Relaxed crystal structures

NiTa2SeS4 (Cmcm), relaxed in r2SCAN+rVV10:
{"group": "Cmcm", "cell": {"a": 3.421, "b": 12.341, "c": 15.232}, "sites": [["Ta", "8f", 0, 0.2247, 0.1073], ["Ni", "4c", 0, 0.7053, 0.25], ["Se", "4c", 0, 0.3369, 0.25], ["S", "8f", 0, 0.5916, 0.1385], ["S", "8f", 0, 0.1477, 0.953]]}

NiTa2Se2S3 (Cmcm), relaxed in r2SCAN+rVV10:
{"group": "Cmcm", "cell": {"a": 3.44, "b": 12.763, "c": 15.107}, "sites": [["Ta", "8f", 0, 0.2176, 0.1073], ["Ni", "4c", 0, 0.692, 0.25], ["S", "4c", 0, 0.305, 0.25], ["Se", "8f", 0, 0.5723, 0.1337], ["S", "8f", 0, 0.1576, 0.9466]]}

NiTa2Se2S3 (C2/m), relaxed in r2SCAN+rVV10:
{"group": "C2/m", "cell": {"a": 12.285, "b": 3.318, "c": 14.896, "beta": 101.39}, "sites": [["Ta", "4i", 0.5803, 0, 0.1836], ["Ta", "4i", 0.1532, 0, 0.3786], ["Ni", "2a", 0, 0, 0], ["Ni", "2c", 0, 0, 0.5], ["S", "4i", 0.3557, 0, 0.4905], ["S", "4i", 0.7521, 0, 0.3], ["Se", "4i", 0.1761, 0, 0.0916], ["Se", "4i", 0.9217, 0, 0.1281], ["S", "4i", 0.5048, 0, 0.3227]]}

NiTa2Se2S3 (Cmc21), relaxed in r2SCAN+rVV10:
{"group": "Cmc2_1", "cell": {"a": 3.449, "b": 12.662, "c": 15.269}, "sites": [["Ta", "4a", 0, 0.2142, 0.109], ["Ta", "4a", 0, 0.2259, 0.3885], ["Ni", "4a", 0, 0.6977, 0.2504], ["S", "4a", 0, 0.3114, 0.2461], ["Se", "4a", 0, 0.5702, 0.1401], ["S", "4a", 0, 0.595, 0.3667], ["Se", "4a", 0, 0.1339, 0.9457], ["S", "4a", 0, 0.1649, 0.5483]]}
